Relaxed structures: P63/mmc Be(0001) on F-43m ZnS(100)

20 cells of Be(0001) on 6 of ZnS(100), with [1-100] along [01-1]; the film is strained by +0.8% and −3.0% in the plane and +0.1% along its normal. The learned potential PET-MAD placed the film on the substrate, for up to three pairs of terminations. DFT then relaxed up to 6 Å on each side of the interface, with the rest of the substrate held and the rest of the film rigid, and the same atoms of each slab alone.

The interface (Be120S42Zn42), relaxed in r2SCAN+rVV10:
204
Lattice="0 7.595 0 -11.3925 -3.7975 0 0 0 43.2" pbc="T T F"
S -7.599 1.899 7.181
S -0.004 1.899 7.181
S -3.802 5.696 7.181
Zn -3.8 -0.449 8.788
Zn -7.599 0.452 8.79
Zn -0.004 0.452 8.79
Zn -7.597 3.349 8.788
Zn -0.002 3.349 8.788
Zn -3.801 4.25 8.79
S -9.5 0.003 10.053
S -5.699 0.003 10.052
S -1.905 0.003 10.053
S -9.496 3.801 10.052
S -5.702 3.801 10.053
S -1.901 3.8 10.052
Zn -9.471 -1.896 11.406
Zn -5.725 -1.896 11.408
Zn -9.522 1.902 11.408
Zn -5.673 1.902 11.406
Zn -1.927 1.902 11.408
Zn -1.876 5.699 11.406
S -7.598 1.899 12.734
S -0.003 1.899 12.734
S -3.8 5.696 12.734
S -7.598 -1.898 12.762
S -3.8 1.899 12.762
S -0.003 5.697 12.762
Zn -7.595 0 14.089
Zn -3.797 0 14.089
Zn 0 0 14.089
Zn -7.595 3.798 14.089
Zn -3.797 3.797 14.089
Zn 0 3.798 14.089
S -9.494 0 15.431
S -5.696 0 15.431
S -1.899 0 15.431
S -9.494 3.798 15.431
S -5.696 3.797 15.431
S -1.899 3.798 15.431
Zn -9.494 -1.899 16.774
Zn -5.696 -1.899 16.774
Zn -9.494 1.899 16.774
Zn -5.696 1.899 16.774
Zn -1.899 1.899 16.774
Zn -1.899 5.696 16.774
S -7.595 -1.899 18.117
S -7.595 1.899 18.117
S -3.797 1.899 18.117
S 0 1.899 18.117
S -3.797 5.696 18.117
S 0 5.696 18.117
Zn -7.595 0 19.459
Zn -3.797 0 19.459
Zn 0 0 19.459
Zn -7.595 3.798 19.459
Zn -3.797 3.797 19.459
Zn 0 3.798 19.459
S -1.899 3.77 20.737
S -9.485 -0.021 20.83
S -5.707 0.015 20.777
S -1.899 0.008 20.829
S -9.484 3.812 20.778
S -5.706 3.777 20.83
Zn -5.771 -1.857 22.108
Zn -9.422 1.94 22.11
Zn -1.901 1.963 22.145
Zn -1.898 5.619 22.079
Zn -9.529 -1.949 22.179
Zn -5.664 1.849 22.178
S -11.352 1.863 23.364
S -3.84 5.667 23.359
S -7.626 -1.934 23.543
S -7.565 1.866 23.541
S -3.764 1.91 23.528
S -0.038 1.908 23.526
Zn -3.189 -0.09 24.753
Zn -0.608 -0.092 24.756
Zn -10.996 0.032 24.872
Zn -7.872 -0.041 24.949
Zn -4.202 3.838 24.866
Zn -7.317 3.756 24.957
S -1.903 4.214 25.403
S -5.447 -0.049 25.513
S -9.746 3.757 25.511
Be -1.893 -0.618 26.856
Be -4.138 -0.755 27.023
Be -9.876 1.069 26.989
Be -11.048 3.039 27.02
Be -1.889 3.006 27.031
Be -5.317 4.863 26.984
Be -3.078 4.914 26.976
Be -0.712 4.91 26.975
Be -9.862 -2.578 27.074
Be -8.705 -0.763 27.076
Be -6.535 -0.813 27.079
Be -7.642 1.128 27.134
Be -5.31 1.226 27.064
Be -8.659 2.985 27.082
Be -6.487 3.039 27.08
Be -7.546 4.924 27.141
Be -10.956 -0.776 27.152
Be -3.027 1.248 27.154
Be -0.764 1.244 27.153
Be -4.223 3.024 27.151
Be -3.037 -0.126 28.835
Be -0.75 -0.126 28.833
Be -11.002 1.744 28.829
Be -3.039 3.648 28.845
Be -0.743 3.645 28.849
Be -4.178 5.53 28.824
Be -1.898 5.556 28.795
Be -10.987 -2.065 28.903
Be -8.705 -2.072 28.872
Be -6.427 -2.057 28.875
Be -9.836 -0.153 28.871
Be -7.563 -0.161 28.896
Be -5.318 -0.17 28.92
Be -8.76 1.735 28.877
Be -6.486 1.736 28.872
Be -4.19 1.726 28.904
Be -1.895 1.749 28.922
Be -9.872 3.635 28.918
Be -7.616 3.638 28.898
Be -5.355 3.64 28.869
Be -1.892 6.842 30.632
Be -9.864 -2.659 30.673
Be -11.011 -0.75 30.677
Be -8.732 -0.761 30.674
Be -6.46 -0.768 30.677
Be -4.175 -0.756 30.669
Be -9.879 1.14 30.657
Be -7.594 1.13 30.686
Be -5.312 1.141 30.672
Be -0.754 1.149 30.678
Be -3.035 1.15 30.681
Be -11.007 3.039 30.669
Be -8.725 3.029 30.677
Be -6.453 3.039 30.673
Be -4.168 3.047 30.677
Be -1.893 3.047 30.66
Be -7.592 4.93 30.686
Be -5.306 4.939 30.654
Be -3.027 4.943 30.653
Be -0.762 4.941 30.654
Be -11.01 -2.061 32.471
Be -8.731 -2.061 32.471
Be -6.453 -2.061 32.471
Be -9.87 -0.162 32.471
Be -7.592 -0.162 32.471
Be -5.313 -0.162 32.471
Be -3.035 -0.162 32.471
Be -0.756 -0.162 32.471
Be -11.01 1.737 32.471
Be -8.731 1.737 32.471
Be -6.453 1.737 32.471
Be -4.174 1.737 32.471
Be -1.896 1.736 32.471
Be -9.87 3.635 32.471
Be -7.592 3.635 32.471
Be -5.313 3.635 32.471
Be -3.035 3.635 32.471
Be -0.756 3.635 32.471
Be -4.174 5.534 32.471
Be -1.896 5.534 32.471
Be -9.873 -2.655 34.256
Be -11.013 -0.756 34.256
Be -8.734 -0.756 34.256
Be -6.456 -0.756 34.256
Be -4.177 -0.756 34.256
Be -9.873 1.143 34.256
Be -7.595 1.143 34.256
Be -5.316 1.143 34.256
Be -3.038 1.143 34.256
Be -0.759 1.143 34.256
Be -11.013 3.041 34.256
Be -8.734 3.041 34.256
Be -6.456 3.041 34.256
Be -4.177 3.041 34.256
Be -1.899 3.041 34.256
Be -7.595 4.94 34.256
Be -5.316 4.94 34.256
Be -3.038 4.94 34.256
Be -0.759 4.94 34.256
Be -1.899 6.839 34.256
Be -11.014 -2.06 36.09
Be -8.735 -2.06 36.09
Be -6.457 -2.06 36.09
Be -9.875 -0.162 36.09
Be -7.596 -0.162 36.09
Be -5.318 -0.162 36.09
Be -3.039 -0.162 36.09
Be -0.761 -0.162 36.09
Be -11.014 1.737 36.09
Be -8.735 1.737 36.09
Be -6.457 1.737 36.09
Be -4.178 1.737 36.09
Be -1.9 1.737 36.09
Be -9.875 3.636 36.09
Be -7.596 3.636 36.09
Be -5.318 3.636 36.09
Be -3.039 3.636 36.09
Be -0.761 3.636 36.09
Be -4.178 5.535 36.09
Be -1.9 5.535 36.09

The strained slab of P63/mmc Be(0001) alone (Be120), relaxed in r2SCAN+rVV10:
120
Lattice="0 7.595 0 -11.3925 -3.7975 0 0 0 22.4" pbc="T T F"
Be -9.863 -2.636 6.644
Be -11.002 -0.737 6.644
Be -8.723 -0.737 6.644
Be -6.445 -0.737 6.644
Be -4.167 -0.737 6.644
Be -9.863 1.161 6.644
Be -7.584 1.161 6.644
Be -5.306 1.161 6.644
Be -3.027 1.161 6.644
Be -0.749 1.161 6.644
Be -11.002 3.06 6.644
Be -8.723 3.06 6.644
Be -6.445 3.06 6.644
Be -4.167 3.06 6.644
Be -1.888 3.06 6.644
Be -7.584 4.959 6.644
Be -5.306 4.959 6.644
Be -3.027 4.959 6.644
Be -0.749 4.959 6.644
Be -1.888 6.858 6.644
Be -11.008 -2.06 8.477
Be -8.73 -2.06 8.477
Be -6.451 -2.06 8.477
Be -9.869 -0.162 8.477
Be -7.59 -0.162 8.477
Be -5.312 -0.162 8.477
Be -3.033 -0.162 8.477
Be -0.755 -0.162 8.477
Be -11.008 1.737 8.477
Be -8.73 1.737 8.477
Be -6.451 1.737 8.477
Be -4.173 1.737 8.477
Be -1.894 1.737 8.477
Be -9.869 3.636 8.477
Be -7.59 3.636 8.477
Be -5.312 3.636 8.477
Be -3.033 3.636 8.477
Be -0.755 3.636 8.477
Be -4.173 5.535 8.477
Be -1.894 5.535 8.477
Be -9.867 -2.658 10.284
Be -11.007 -0.759 10.284
Be -8.728 -0.759 10.284
Be -6.45 -0.759 10.284
Be -4.171 -0.759 10.284
Be -9.867 1.14 10.284
Be -7.589 1.14 10.284
Be -5.31 1.14 10.284
Be -3.032 1.14 10.284
Be -0.753 1.14 10.284
Be -11.007 3.038 10.284
Be -8.728 3.038 10.284
Be -6.45 3.038 10.284
Be -4.171 3.038 10.284
Be -1.893 3.038 10.284
Be -7.589 4.937 10.284
Be -5.31 4.937 10.284
Be -3.032 4.937 10.284
Be -0.753 4.937 10.284
Be -1.893 6.836 10.284
Be -11.01 -2.064 12.088
Be -8.732 -2.064 12.088
Be -6.453 -2.064 12.088
Be -9.871 -0.166 12.088
Be -7.593 -0.166 12.088
Be -5.314 -0.166 12.088
Be -3.035 -0.166 12.088
Be -0.757 -0.166 12.088
Be -11.01 1.733 12.088
Be -8.732 1.733 12.088
Be -6.453 1.733 12.088
Be -4.175 1.733 12.088
Be -1.896 1.733 12.088
Be -9.871 3.632 12.088
Be -7.593 3.632 12.088
Be -5.314 3.632 12.088
Be -3.035 3.632 12.088
Be -0.757 3.632 12.088
Be -4.175 5.531 12.088
Be -1.896 5.531 12.088
Be -9.874 -2.658 13.874
Be -11.013 -0.76 13.874
Be -8.735 -0.76 13.874
Be -6.456 -0.76 13.874
Be -4.178 -0.76 13.874
Be -9.874 1.139 13.874
Be -7.596 1.139 13.874
Be -5.317 1.139 13.874
Be -3.039 1.139 13.874
Be -0.76 1.139 13.874
Be -11.013 3.038 13.874
Be -8.735 3.038 13.874
Be -6.456 3.038 13.874
Be -4.178 3.038 13.874
Be -1.899 3.038 13.874
Be -7.596 4.937 13.874
Be -5.317 4.937 13.874
Be -3.039 4.937 13.874
Be -0.76 4.937 13.874
Be -1.899 6.835 13.874
Be -11.014 -2.064 15.707
Be -8.736 -2.064 15.707
Be -6.457 -2.064 15.707
Be -9.875 -0.165 15.707
Be -7.597 -0.165 15.707
Be -5.318 -0.165 15.707
Be -3.04 -0.165 15.707
Be -0.761 -0.165 15.707
Be -11.014 1.734 15.707
Be -8.736 1.734 15.707
Be -6.457 1.734 15.707
Be -4.179 1.734 15.707
Be -1.9 1.734 15.707
Be -9.875 3.632 15.707
Be -7.597 3.632 15.707
Be -5.318 3.632 15.707
Be -3.04 3.632 15.707
Be -0.761 3.632 15.707
Be -4.179 5.531 15.707
Be -1.9 5.531 15.707

The interface (Be120S42Zn42), relaxed in r2SCAN+rVV10:
204
Lattice="0 7.595 0 -11.3925 -3.7975 0 0 0 43.2" pbc="T T F"
Zn -9.499 -1.897 7.451
Zn -5.702 1.901 7.451
Zn -1.904 5.698 7.451
S -7.39 -1.896 7.647
S -11.188 1.901 7.647
S -3.593 1.901 7.647
S -7.809 1.901 7.652
S -0.214 1.901 7.652
S -4.012 5.699 7.652
Zn -7.597 0.001 9.038
Zn -3.8 0.003 9.038
Zn -0.002 0.001 9.038
Zn -7.597 3.801 9.038
Zn -3.799 3.799 9.038
Zn -0.002 3.801 9.038
S -9.496 -0.014 10.389
S -5.698 0.018 10.39
S -1.901 -0.014 10.389
S -9.496 3.815 10.39
S -5.699 3.783 10.389
S -1.901 3.815 10.39
Zn -9.493 -1.897 11.75
Zn -5.696 -1.899 11.729
Zn -9.493 1.899 11.729
Zn -5.696 1.901 11.75
Zn -1.898 1.899 11.729
Zn -1.898 5.698 11.75
S -7.595 -1.899 13.072
S -7.595 1.899 13.072
S -3.797 1.899 13.072
S 0 1.899 13.072
S -3.797 5.696 13.072
S 0 5.696 13.072
Zn -7.595 0 14.415
Zn -3.797 0 14.415
Zn 0 0 14.415
Zn -7.595 3.798 14.415
Zn -3.797 3.797 14.415
Zn 0 3.798 14.415
S -9.494 0 15.757
S -5.696 0 15.757
S -1.899 0 15.757
S -9.494 3.798 15.757
S -5.696 3.797 15.757
S -1.899 3.798 15.757
Zn -9.494 -1.899 17.1
Zn -5.696 -1.899 17.1
Zn -9.494 1.899 17.1
Zn -5.696 1.899 17.1
Zn -1.899 1.899 17.1
Zn -1.899 5.696 17.1
S -7.595 -1.899 18.442
S -7.595 1.899 18.442
S -3.797 1.899 18.442
S 0 1.899 18.442
S -3.797 5.696 18.442
S 0 5.696 18.442
Zn -7.615 -0.007 19.797
Zn -3.815 0 19.773
Zn -11.391 3.796 19.79
Zn -7.61 3.798 19.788
Zn -3.815 3.795 19.788
Zn 0 3.795 19.779
S -5.704 -0.034 21.122
S -1.917 0.007 21.1
S -5.719 3.765 21.129
S -1.9 3.799 21.103
S -9.518 -0.088 21.155
S -9.5 3.732 21.153
Zn -1.976 1.901 22.433
Zn -1.921 5.702 22.441
Zn -9.512 -1.993 22.534
Zn -9.543 1.807 22.489
Zn -5.671 1.852 22.465
Zn -5.691 5.661 22.484
S -7.602 -1.856 23.81
S -3.819 2.086 23.802
S -3.783 5.602 23.819
S -0.033 5.813 23.778
S -7.591 1.668 23.85
S -0.123 1.741 23.886
Zn -3.729 0.052 24.736
Zn -7.552 3.727 24.773
Zn -0.186 3.823 24.775
Be -7.494 1.257 26.006
Be -0.57 1.258 26.019
Be -4.075 3.139 26.642
Be -2.935 5.038 26.581
Be -9.745 -2.588 26.721
Be -8.639 -0.621 26.745
Be -1.781 -0.588 26.746
Be -9.755 1.206 26.701
Be -5.204 1.208 26.684
Be -2.907 1.236 26.694
Be -10.873 3.169 26.712
Be -1.764 3.179 26.746
Be -5.201 5.011 26.696
Be -7.482 5.067 26.694
Be -0.66 5.059 26.721
Be -6.326 -0.6 26.76
Be -8.637 3.145 26.82
Be -6.323 3.162 26.785
Be -10.863 -0.641 26.858
Be -4.08 -0.639 26.869
Be -10.903 -1.995 28.506
Be -8.64 -1.984 28.516
Be -6.333 -1.991 28.513
Be -10.886 1.808 28.503
Be -8.62 1.803 28.512
Be -6.368 1.793 28.482
Be -4.069 1.806 28.486
Be -1.761 1.798 28.481
Be -2.931 3.701 28.529
Be -4.067 5.613 28.514
Be -1.803 5.611 28.503
Be -9.746 -0.076 28.601
Be -7.494 -0.112 28.574
Be -5.224 -0.069 28.602
Be -2.904 -0.069 28.594
Be -0.638 -0.109 28.566
Be -9.766 3.717 28.586
Be -7.486 3.696 28.593
Be -5.205 3.701 28.566
Be -0.654 3.707 28.596
Be -7.481 1.216 30.313
Be -0.65 1.214 30.312
Be -4.062 3.108 30.339
Be -7.48 5.012 30.336
Be -5.2 5.006 30.348
Be -2.922 5.007 30.332
Be -0.65 5.016 30.342
Be -9.76 -2.586 30.358
Be -10.896 -0.68 30.37
Be -8.626 -0.689 30.372
Be -6.338 -0.686 30.375
Be -4.063 -0.677 30.361
Be -9.758 1.214 30.36
Be -5.202 1.22 30.353
Be -2.923 1.218 30.351
Be -10.894 3.108 30.362
Be -8.625 3.115 30.374
Be -6.34 3.114 30.372
Be -1.789 3.114 30.369
Be -1.789 6.909 30.374
Be -10.902 -1.988 32.159
Be -8.623 -1.988 32.159
Be -6.345 -1.988 32.159
Be -9.762 -0.089 32.159
Be -7.484 -0.089 32.159
Be -5.205 -0.089 32.159
Be -2.927 -0.089 32.159
Be -0.648 -0.089 32.159
Be -10.902 1.81 32.159
Be -8.623 1.81 32.159
Be -6.345 1.81 32.159
Be -4.066 1.81 32.159
Be -1.788 1.81 32.159
Be -9.762 3.708 32.159
Be -7.484 3.708 32.159
Be -5.205 3.709 32.159
Be -2.927 3.709 32.159
Be -0.648 3.709 32.159
Be -4.066 5.607 32.159
Be -1.788 5.607 32.159
Be -9.766 -2.582 33.944
Be -10.905 -0.683 33.944
Be -8.626 -0.683 33.944
Be -6.348 -0.683 33.944
Be -4.069 -0.683 33.944
Be -9.766 1.216 33.944
Be -7.487 1.216 33.944
Be -5.209 1.216 33.944
Be -2.93 1.216 33.944
Be -0.652 1.216 33.944
Be -10.905 3.115 33.944
Be -8.626 3.115 33.944
Be -6.348 3.115 33.944
Be -4.069 3.115 33.944
Be -1.791 3.115 33.944
Be -7.487 5.013 33.944
Be -5.209 5.013 33.944
Be -2.93 5.013 33.944
Be -0.652 5.013 33.944
Be -1.791 6.912 33.944
Be -10.906 -1.987 35.778
Be -8.627 -1.987 35.778
Be -6.349 -1.987 35.778
Be -9.767 -0.088 35.778
Be -7.488 -0.088 35.778
Be -5.21 -0.088 35.778
Be -2.931 -0.088 35.778
Be -0.653 -0.088 35.778
Be -10.906 1.81 35.778
Be -8.627 1.81 35.778
Be -6.349 1.81 35.778
Be -4.071 1.81 35.778
Be -1.792 1.81 35.778
Be -9.767 3.709 35.778
Be -7.488 3.709 35.778
Be -5.21 3.709 35.778
Be -2.931 3.709 35.778
Be -0.653 3.709 35.778
Be -4.071 5.608 35.778
Be -1.792 5.608 35.778
